Relaxed point defects in BaTi2O5 (C2)

Each is one defect in a periodic cell, named by the atoms that it adds and removes. Nearby atoms may have rearranged, and its site needn't be the most stable one. Unless it was free, the lattice is the bulk crystal's, which may come from another functional.

N in place of one O atom (Ba9NO44Ti18, charge +1), loosely relaxed in r2SCAN:
72
Lattice="-2.131 0 9.2322 8.4511 -5.8888 0.0021 8.4511 5.8888 0.0021" pbc="T T T"
O 6.484 -3.902 0.686
O 6.501 0.028 0.72
O 6.491 3.946 0.679
O 4.283 -1.942 0.923
O 12.738 0.026 0.911
O 4.299 1.984 0.929
Ti 13.105 2 1.146
Ti 13.133 -1.904 1.159
Ti 4.666 0.032 1.166
O 11.103 -1.915 1.51
O 2.634 0.022 1.499
O 11.073 1.987 1.456
Ti 2.396 -1.947 1.734
Ti 10.841 -3.88 1.755
Ti 10.848 0.024 1.756
O 8.975 3.976 1.928
O 8.971 -3.865 2.017
O 8.98 0.052 1.965
Ti 7.128 -4.022 2.579
Ti 7.146 -0.099 2.613
Ti 7.166 3.836 2.626
O 7.246 -1.892 2.71
O 15.692 0.068 2.704
O 7.261 2.04 2.752
O 5.168 -3.902 2.868
O 5.202 0.037 2.902
O 5.211 3.96 2.881
O 2.773 -1.978 3.426
O 11.228 0.02 3.454
O 2.78 2.003 3.461
Ba 1.214 -0.031 4.302
Ba 9.671 -1.959 4.401
Ba 9.668 1.963 4.394
O 7.242 -3.844 4.609
Ba 5.04 -1.927 4.706
O 7.351 0.025 4.667
Ba 13.545 0 4.74
Ba 5.099 1.982 4.737
O 7.388 4.027 4.668
O 3.535 0.033 5.735
O 11.997 1.972 5.725
O 11.969 -1.954 5.753
O 9.559 0.061 6.314
O 9.604 3.912 6.314
Ti 7.464 -3.722 6.415
Ti 7.593 0.004 6.501
N 0.794 1.331 6.534
Ti 7.652 3.788 6.52
O 7.691 -1.905 6.609
O 7.534 2.007 6.574
O -0.263 0.359 6.657
O 5.866 4.142 7.189
O 5.794 -3.978 7.265
O 5.818 0.002 7.251
Ti 12.396 -1.927 7.428
Ti 3.921 0.049 7.414
Ti 12.349 1.979 7.414
O 3.737 -1.946 7.711
O 12.145 0.023 7.733
O 3.766 2.008 7.708
Ti 1.665 -1.914 8.047
Ti 10.076 0.032 8.051
Ti 1.567 2.003 8.162
O 10.508 -1.946 8.266
O 10.518 1.995 8.294
O 2.124 0.004 8.368
O 8.328 0.041 8.608
O 8.334 3.959 8.561
O 8.323 -3.819 8.836
Ba 6.379 -5.844 9.209
Ba 6.317 -1.938 9.231
Ba 6.324 1.973 9.218

N in place of one O atom (Ba9NO44Ti18, charge +3, atomic moments summing to 1.5 μB), loosely relaxed in r2SCAN:
72
Lattice="-2.131 0 9.2322 8.4511 -5.8888 0.0021 8.4511 5.8888 0.0021" pbc="T T T"
Ba 8.488 -5.85 0.01
Ba 8.363 -1.908 0.007
Ba 8.562 1.945 0.063
O 6.498 3.96 0.483
O 6.464 -3.91 0.713
O 6.478 0.072 0.689
O 4.255 -1.901 0.939
O 12.714 0.036 0.939
O 4.314 2.026 0.92
Ti 13.029 -1.916 1.233
Ti 4.712 0.087 1.186
Ti 13.089 2.008 1.173
Ti 10.766 -3.908 1.484
O 11.132 -1.932 1.542
O 11.071 2.001 1.542
O 2.622 0.101 1.573
Ti 2.404 -1.914 1.831
Ti 10.85 0.049 1.867
O 8.995 4.012 1.917
O 9.024 -3.834 2.047
O 8.996 0.004 1.99
Ti 7.087 -4.029 2.617
O 7.188 -1.883 2.678
Ti 7.151 -0.048 2.676
O 15.727 0.076 2.667
O 7.316 2.033 2.68
Ti 7.272 3.848 2.786
O 5.164 -3.935 2.902
O 5.209 0.105 2.918
O 5.318 3.958 2.858
O 2.741 -1.91 3.516
N 2.973 2.157 3.533
O 11.211 -0.042 3.55
Ba 9.285 -1.887 4.384
O 11.662 -2.919 4.453
Ba 1.185 0.041 4.472
Ba 9.677 1.967 4.531
O 7.399 0.043 4.645
O 7.497 3.987 4.616
O 7.258 -3.903 4.655
Ba 5.091 -1.934 4.748
Ba 13.552 -0.059 4.816
Ba 5.507 1.9 4.954
O 3.561 0.094 5.729
O 12.045 1.97 5.755
O 9.572 -0.033 6.344
O 9.454 -3.835 6.377
O 9.608 4.01 6.369
Ti 7.499 -4.009 6.482
O 7.46 -1.91 6.606
Ti 7.611 -0.117 6.629
O -0.954 0.061 6.608
O 7.603 2.069 6.619
Ti 7.69 3.878 6.667
O 5.68 3.949 7.116
O 5.787 0.126 7.282
Ti 3.925 -3.893 7.439
O 5.786 -3.887 7.366
Ti 3.921 0.059 7.407
O 3.629 2.081 7.638
O 3.699 -1.905 7.722
O 12.137 -0.032 7.651
Ti 4.032 3.969 7.928
Ti 1.672 2.033 8.038
Ti 1.7 -1.885 8.095
Ti 10.085 0.045 8.07
O 10.493 -1.916 8.334
O 2.066 0.078 8.312
O 10.522 2 8.316
O 8.301 0.011 8.561
O 8.304 3.991 8.553
O 8.343 -3.865 8.813

N in place of one O atom (Ba9NO44Ti18, charge +2, atomic moments summing to 0.7 μB), loosely relaxed in r2SCAN:
72
Lattice="-2.131 0 9.2322 8.4511 -5.8888 0.0021 8.4511 5.8888 0.0021" pbc="T T T"
Ba 8.483 1.976 0.007
O 6.459 -3.891 0.711
O 6.524 0.014 0.715
O 6.521 3.955 0.719
O 4.302 -1.915 0.949
O 4.36 1.998 0.925
O 12.752 0.027 0.95
Ti 13.194 -1.894 1.199
Ti 4.751 0.019 1.198
Ti 13.138 2.009 1.171
Ti 10.916 -3.896 1.293
O 11.14 -1.997 1.547
O 11.085 1.997 1.521
O 8.896 -3.882 1.642
O 2.694 0.101 1.555
Ti 2.414 -1.934 1.799
Ti 10.866 0.035 1.799
O 9.01 0.029 1.969
O 9.009 4.006 1.975
Ti 7.1 -3.996 2.707
O 7.337 -1.93 2.733
Ti 7.224 -0.109 2.69
O 15.771 0.111 2.742
O 7.319 2.024 2.725
Ti 7.215 3.816 2.677
N 9.544 -3.897 2.8
O 5.204 -3.902 2.924
O 5.258 0.055 2.932
O 5.243 3.918 2.929
O 2.8 -1.925 3.481
O 11.25 0.003 3.481
Ba 1.164 -0.096 4.533
Ba 9.7 1.97 4.462
Ba 9.642 -1.859 4.558
O 7.444 0.03 4.644
O 7.212 -3.877 4.731
O 7.425 3.971 4.651
Ba 5.117 -1.941 4.791
Ba 13.583 -0.014 4.78
Ba 5.304 1.962 4.85
O 12.007 -2.025 5.705
O 3.542 0.11 5.698
O 12.041 1.979 5.755
O 9.55 -3.894 6.33
O 9.593 0.073 6.373
O 9.593 3.921 6.373
Ti 7.555 -4.012 6.525
O 7.566 -1.889 6.633
Ti 7.635 -0.078 6.569
O -0.895 0.056 6.628
O 7.544 2.025 6.595
Ti 7.636 3.843 6.561
O 5.792 0.077 7.229
O 5.793 3.947 7.244
Ti 3.935 -3.895 7.44
O 5.81 -3.876 7.357
Ti 12.386 -1.913 7.392
Ti 3.927 0.013 7.382
O 3.734 -1.914 7.704
O 12.182 0.019 7.718
O 3.714 1.995 7.737
Ti 1.784 2.006 7.98
Ti 1.646 -1.916 8.103
Ti 10.101 0.042 8.104
O 10.545 -1.934 8.309
O 2.096 0.043 8.308
O 10.535 2.001 8.341
O 8.335 0.018 8.617
O 8.336 3.969 8.62
O 8.401 -3.895 8.687
Ba 6.261 -1.873 9.158
Ba 14.709 -0.052 9.176

N in place of one O atom (Ba9NO44Ti18, atomic moments summing to 0.7 μB), loosely relaxed in r2SCAN:
72
Lattice="-2.131 0 9.2322 8.4511 -5.8888 0.0021 8.4511 5.8888 0.0021" pbc="T T T"
Ba 8.453 -5.884 0.01
Ba 8.429 -1.955 0.01
Ba 8.431 1.967 0.004
O 6.38 0.023 0.602
O 6.46 -3.905 0.667
O 6.46 3.947 0.672
O 4.258 -1.949 0.941
O 12.711 0.03 0.934
O 4.256 2.01 0.938
Ti 13.132 -1.919 1.177
Ti 4.63 0.037 1.186
Ti 13.136 1.992 1.175
O 11.057 -1.932 1.485
O 2.595 0.027 1.52
O 11.057 1.986 1.482
Ti 10.84 -3.89 1.8
Ti 2.388 -1.951 1.797
Ti 10.83 0.026 1.787
O 8.959 0.043 1.931
O 8.975 -3.876 1.954
O 8.974 3.958 1.951
Ti 7.168 -4.023 2.693
O 7.234 -1.901 2.653
Ti 7.152 -0.093 2.698
O 15.706 0.053 2.672
O 7.237 2.011 2.66
Ti 7.167 3.827 2.688
O 5.201 -3.915 2.909
O 5.209 0.026 2.916
O 5.202 3.96 2.91
O 2.768 -1.963 3.483
O 11.211 0.016 3.474
O 2.77 1.989 3.484
Ba 9.642 -1.968 4.449
Ba 1.194 -0.007 4.453
Ba 9.641 1.963 4.452
O 7.394 -3.883 4.604
O 7.405 0.031 4.603
O 7.391 3.955 4.607
Ba 5.131 -1.973 4.771
Ba 13.579 -0.005 4.784
Ba 5.135 1.965 4.775
O 3.562 0.012 5.703
O 12.001 -1.942 5.757
O 12.001 1.97 5.758
O 9.573 -3.887 6.325
O 9.575 0.022 6.335
O 9.575 3.933 6.328
O 7.524 -1.908 6.545
O -0.935 0.056 6.523
O 7.522 2.018 6.546
Ti 7.624 -4.028 6.577
Ti 7.613 -0.104 6.565
Ti 7.622 3.826 6.57
O 5.799 -3.876 7.277
O 5.797 0.043 7.264
O 5.798 3.962 7.281
Ti 3.936 -3.915 7.442
Ti 12.387 -1.925 7.443
Ti 3.933 0.022 7.384
O 3.698 -1.929 7.728
O 12.174 0.026 7.742
O 3.696 1.983 7.727
Ti 1.66 -1.962 8.067
Ti 10.095 0.035 8.071
Ti 1.663 2.03 8.063
O 10.526 -1.907 8.321
N 1.992 0.03 8.31
O 10.525 1.968 8.319
O 8.305 -3.925 8.542
O 8.305 0.016 8.547
O 8.307 3.962 8.545

N in place of one O atom (Ba18NO89Ti36, charge -1), relaxed in r2SCAN:
144
Lattice="-2.131 -7.8517 9.2322 -6.3201 -5.8888 -9.2342 8.4511 -9.8147 0.0021" pbc="T T T"
O 0.131 -13.712 -8.568
O -2.059 -11.743 -8.305
Ti -1.638 -9.77 -8.062
O -3.706 -9.79 -7.749
Ti -3.917 -7.819 -7.444
O 2.595 -13.687 -7.275
O -5.797 -7.806 -7.271
Ti 0.858 -13.838 -6.556
O 0.883 -15.656 -6.545
O 0.884 -11.708 -6.535
O -1.142 -13.703 -6.325
O -1.129 -9.778 -6.328
O -3.552 -11.755 -5.752
O -3.54 -7.845 -5.753
Ba 3.342 -15.688 -4.776
Ba 3.338 -11.785 -4.777
Ba -5.13 -9.809 -4.783
O 1.051 -17.629 -4.612
O 1.042 -13.702 -4.6
O 1.049 -9.762 -4.603
Ba -1.192 -15.699 -4.453
Ba -1.195 -11.771 -4.45
Ba -1.19 -7.851 -4.447
O -2.771 -13.722 -3.474
O -2.773 -9.788 -3.472
O -2.77 -5.901 -3.455
O 5.681 -11.715 -3.449
O 3.237 -13.708 -2.882
O -5.187 -11.749 -2.918
O 3.246 -9.775 -2.89
O -5.203 -7.827 -2.896
O 1.217 -19.566 -2.684
Ti 1.278 -17.756 -2.678
O 1.208 -15.644 -2.668
Ti 1.276 -13.834 -2.677
Ti -7.161 -11.87 -2.68
O 1.208 -11.714 -2.667
Ti 1.278 -9.907 -2.672
O 1.216 -7.787 -2.672
Ti 1.274 -5.977 -2.684
O -0.53 -17.623 -1.952
O -0.527 -13.695 -1.941
O -0.526 -9.762 -1.944
O -0.522 -5.841 -1.941
Ti -2.4 -17.641 -1.79
Ti -2.398 -13.711 -1.782
Ti 6.059 -11.739 -1.766
Ti -2.399 -9.784 -1.781
Ti -2.396 -5.86 -1.772
O -2.615 -15.675 -1.492
O -2.61 -11.745 -1.497
O 5.833 -9.773 -1.464
O -2.615 -7.821 -1.471
O -2.618 -3.889 -1.489
Ti -4.684 -15.66 -1.17
Ti 3.762 -13.693 -1.158
Ti -4.69 -11.732 -1.171
Ti 3.766 -9.765 -1.16
Ti -4.686 -7.806 -1.163
O 4.183 -15.663 -0.92
O -4.267 -13.706 -0.934
O 4.182 -11.737 -0.916
O -4.27 -9.777 -0.932
O 4.177 -7.813 -0.924
O 1.983 -17.629 -0.67
O 1.984 -13.712 -0.652
O -6.476 -11.749 -0.733
O 1.985 -9.787 -0.659
O 1.986 -5.86 -0.666
Ba 0.015 -19.624 0.01
Ba -0.006 -15.695 0.005
Ba -8.428 -13.72 0.008
Ba -0.008 -11.769 0.004
Ba -0.002 -7.838 0.006
Ba 0.002 -3.913 0.003
O -1.988 -17.644 0.673
O -1.994 -13.717 0.671
O 6.458 -11.746 0.674
O -1.995 -9.787 0.67
O -1.992 -5.855 0.671
O -4.18 -15.681 0.918
O 4.264 -13.7 0.935
O -4.175 -11.741 0.908
O 4.259 -9.777 0.937
O -4.182 -7.802 0.926
Ti 4.677 -15.661 1.176
Ti -3.792 -13.685 1.176
Ti 4.678 -11.731 1.178
Ti -3.792 -9.779 1.174
Ti 4.68 -7.805 1.18
O 2.625 -19.553 1.469
O 2.614 -15.663 1.491
O -5.825 -13.752 1.465
O 2.611 -11.743 1.498
O 2.603 -7.818 1.494
Ti 2.4 -17.642 1.797
Ti 2.393 -13.713 1.79
Ti 2.392 -9.783 1.794
Ti 2.395 -5.856 1.791
Ti -6.041 -11.748 1.86
O 0.522 -17.619 1.971
O 0.522 -13.689 1.954
O 0.521 -9.768 1.954
O 0.523 -5.834 1.951
Ti -1.286 -17.757 2.688
O -1.215 -15.641 2.682
Ti -1.291 -13.832 2.67
Ti 7.167 -11.862 2.683
O -1.224 -11.715 2.676
Ti -1.294 -9.906 2.67
O -1.213 -7.784 2.679
Ti -1.28 -5.972 2.68
O -1.224 -3.861 2.678
O 5.199 -15.67 2.908
O -3.248 -13.729 2.901
O 5.19 -11.754 2.91
O -3.247 -9.76 2.9
O 2.78 -17.63 3.487
O 2.767 -13.72 3.482
N -5.691 -11.758 3.525
O 2.766 -9.795 3.485
Ba 1.181 -11.777 4.449
Ba 1.185 -15.699 4.455
Ba 1.187 -7.848 4.45
O -1.068 -13.698 4.617
O -1.066 -9.773 4.615
O -1.058 -5.838 4.606
Ba 5.128 -13.738 4.788
Ba -3.377 -11.77 4.77
Ba -3.317 -7.842 4.787
O 3.541 -15.684 5.764
O 3.544 -11.759 5.754
O 1.116 -13.709 6.331
O 1.121 -9.787 6.329
O -0.91 -7.791 6.538
O -0.906 -11.717 6.56
Ti -0.852 -9.909 6.55
O 5.793 -15.656 7.272
O -2.649 -9.761 7.291
Ti 3.925 -15.674 7.454
O 3.701 -13.709 7.744
Ti 1.63 -13.698 8.066
O 2.054 -11.745 8.304
O -0.143 -9.794 8.559
